Relaxed surfaces of V2BN (Cmcm)

Miller indices refer to the conventional cell with roughly a = 3.0 Å, b = 16.4 Å, c = 2.9 Å. A slab's termination, or an adsorbate's site, needn't be the most stable one. Unless it was free, the lattice is the bulk crystal's, which may come from another functional.

A (111) slab (20 B, 20 N and 40 V atoms), relaxed in r2SCAN:
80
Lattice="8.2982 0 0 3.0967 8.2397 0 0 0 23.692" pbc="T T F"
B 3.669 0.269 7.281
B 7.818 0.269 7.281
V 1.567 0.887 7.411
V 5.716 0.887 7.411
N 1.598 2.75 7.55
N 5.747 2.75 7.55
V 3.674 2.735 7.795
V 7.823 2.735 7.795
N 3.664 4.732 7.796
N 7.813 4.732 7.796
V 5.736 4.662 8.03
V 9.885 4.662 8.03
B 5.737 7.311 8.036
B 9.886 7.311 8.036
V 3.656 6.616 8.093
V 7.805 6.616 8.093
B 4.716 8.148 9.316
B 8.865 8.148 9.316
V 3.68 0.574 9.438
V 7.829 0.574 9.438
V 1.618 2.288 9.658
V 5.767 2.288 9.658
N 3.69 2.54 9.693
N 7.839 2.54 9.693
N 5.759 4.396 9.936
N 9.908 4.396 9.936
V 3.682 4.654 9.951
V 7.831 4.654 9.951
V 5.76 6.373 10.13
V 9.909 6.373 10.13
B 3.686 7.016 10.224
B 7.835 7.016 10.224
B 6.805 7.893 11.403
B 10.954 7.893 11.403
V 1.629 0.309 11.48
V 5.778 0.309 11.48
V 3.706 2.069 11.688
V 7.855 2.069 11.688
N 1.631 2.238 11.727
N 5.78 2.238 11.727
N 3.703 4.168 11.965
N 7.852 4.168 11.965
V 5.776 4.337 12.004
V 9.925 4.337 12.004
V 3.705 6.097 12.212
V 7.854 6.097 12.212
B 5.774 6.753 12.289
B 9.923 6.753 12.289
B 4.744 7.629 13.468
B 8.893 7.629 13.468
V 3.723 0.033 13.562
V 7.872 0.033 13.562
V 1.652 1.751 13.741
V 5.801 1.751 13.741
N 3.723 2.009 13.756
N 7.872 2.009 13.756
N 1.644 3.866 13.999
N 5.793 3.866 13.999
V 3.716 4.118 14.034
V 7.865 4.118 14.034
V 5.803 5.831 14.254
V 9.952 5.831 14.254
B 3.714 6.497 14.376
B 7.863 6.497 14.376
V 4.775 8.03 15.599
V 8.924 8.03 15.599
V 3.746 1.744 15.662
V 7.895 1.744 15.662
B 6.842 7.335 15.656
B 10.991 7.335 15.656
N 1.67 1.673 15.896
N 5.819 1.673 15.896
V 1.66 3.671 15.897
V 5.809 3.671 15.897
N 3.736 3.656 16.142
N 7.885 3.656 16.142
V 3.767 5.519 16.281
V 7.916 5.519 16.281
B 5.814 6.136 16.411
B 9.963 6.136 16.411

A (010) slab (8 B, 8 N and 16 V atoms), relaxed in r2SCAN:
32
Lattice="2.9174 0 0 0 5.9004 0 0 0 28.9892" pbc="T T F"
N 2.188 2.938 7.258
N 2.188 5.889 7.258
V 0.729 1.463 7.54
V 0.729 4.413 7.54
V 2.188 2.938 9.223
V 2.188 5.889 9.223
B 0.729 1.463 9.9
B 0.729 4.413 9.9
B 2.188 1.464 10.922
B 2.188 4.414 10.922
V 0.729 2.938 11.595
V 0.729 5.889 11.595
V 2.188 1.466 13.353
V 2.188 4.416 13.353
N 0.729 2.941 13.537
N 0.729 5.891 13.537
N 2.188 1.46 15.452
N 2.188 4.41 15.452
V 0.729 2.935 15.636
V 0.729 5.885 15.636
V 2.188 1.462 17.394
V 2.188 4.412 17.394
B 0.729 2.937 18.067
B 0.729 5.887 18.067
B 2.188 2.937 19.089
B 2.188 5.888 19.089
V 0.729 1.462 19.766
V 0.729 4.413 19.766
V 2.188 2.938 21.449
V 2.188 5.888 21.449
N 0.729 1.462 21.731
N 0.729 4.413 21.731
